Relaxed structures from a DFT study of the aqueous cleavage of the In-O bond of In(OH)2(H2O)-OSn(OH)3 (a cluster model of an oxide of In, Ga, Zn or Sn, such as IGZO or ITO) by HF with H3O⁺; 3 further explicit waters, its parts already together

They can include metastable forms and fragments. Learned potentials proposed many of the starting structures.

The reactants' complex (1 F, 17 H, 1 In, 11 O and 1 Sn atoms, charge +1, singlet), relaxed in B3LYP-D4 in a continuum of water:
31
pbc="F F F"
O 2.592 -1.029 1.314
Sn 1.677 -1.328 -0.703
O 2.077 0.693 -0.862
O 1.414 -3.302 -0.27
O -0.121 -0.883 0.356
In -1.377 0.827 0.133
O -1.639 0.089 -1.917
O 0.119 2.231 -0.619
O -3.196 -0.318 0.756
F 1.379 0.622 2.712
O 0.509 -1.225 -2.417
O -2.854 2.466 -0.133
O -0.919 1.302 2.218
O 3.493 -1.715 -1.535
H 2.09 -0.343 1.905
H 2.622 0.873 -1.644
H 0.526 -3.454 0.09
H 0.308 -2.109 -2.762
H -1.772 0.783 -2.583
H 3.617 -2.67 -1.646
H -3.251 -1.206 0.361
H -0.063 -1.151 1.287
H -3.665 2.376 0.397
H -0.798 -0.443 -2.194
H -3.259 -0.454 1.718
H 0.984 1.659 -0.746
H 2.64 -1.853 1.826
H -1.024 2.239 2.447
H 0.07 1.034 2.443
H 0.333 2.93 0.019
H -2.511 3.359 0.047

The products' complex (1 F, 17 H, 1 In, 11 O and 1 Sn atoms, charge +1, singlet), relaxed in B3LYP-D4 in a continuum of water:
31
pbc="F F F"
O -0.396 3.464 -2.067
Sn 0.697 2.232 -0.413
O 0.656 3.987 0.626
O 0.531 0.737 -1.833
O 1.431 1.033 1.104
In -0.779 -2.178 0.546
O -1.493 -0.377 1.554
O -0.786 -1.384 -1.487
O 1.249 -1.463 0.851
F -2.627 -3.042 0.404
O -1.217 1.73 0.194
O 0.22 -4.017 -0.308
O -0.494 -3.223 2.527
O 2.487 2.731 -1.255
H -0.26 4.423 -1.977
H -0.118 4.009 1.21
H 1.363 0.59 -2.307
H -1.84 1.728 -0.549
H -1.398 0.492 0.985
H 2.844 3.533 -0.842
H 1.858 -1.744 0.149
H 2.337 1.279 1.346
H -0.096 -4.257 -1.196
H -2.422 -0.435 1.829
H 1.342 -0.427 0.938
H -1.676 -1.22 -1.839
H -0.118 3.241 -2.971
H -1.305 -3.336 3.052
H 0.143 -2.781 3.115
H -0.241 -0.506 -1.621
H 0.109 -4.816 0.237

An intermediate (1 F, 17 H, 1 In, 11 O and 1 Sn atoms, charge +1, singlet), relaxed in B3LYP-D4 in a continuum of water:
31
pbc="F F F"
O -0.531 -0.189 -2.859
Sn -1.292 1.02 -1.057
O -1.708 1.905 0.759
O -1.81 -0.863 -0.357
O 0.644 0.586 -0.294
In 1.211 -0.247 1.599
O 0.106 -2.434 -1.415
O 2.003 -1.965 0.405
O 3.157 0.861 1.299
F 1.997 -0.932 3.352
O -0.581 2.647 -2.046
O 0.194 1.528 2.44
O -0.699 -1.34 1.904
O -3.11 1.15 -1.95
H -0.149 -1.056 -2.572
H -1.944 2.839 0.649
H -2.756 -1.044 -0.472
H 0.279 2.912 -1.684
H -3.212 2.008 -2.391
H 1.255 0.307 -0.994
H 3.583 1.166 2.118
H -0.702 -2.067 -0.969
H -0.603 1.744 1.827
H -0.116 -3.335 -1.695
H 3.072 1.648 0.734
H 2.199 -2.756 0.933
H 0.158 0.267 -3.37
H -0.569 -2.296 2.009
H -1.243 -1.213 1.053
H 1.331 -2.241 -0.287
H -0.166 1.385 3.331
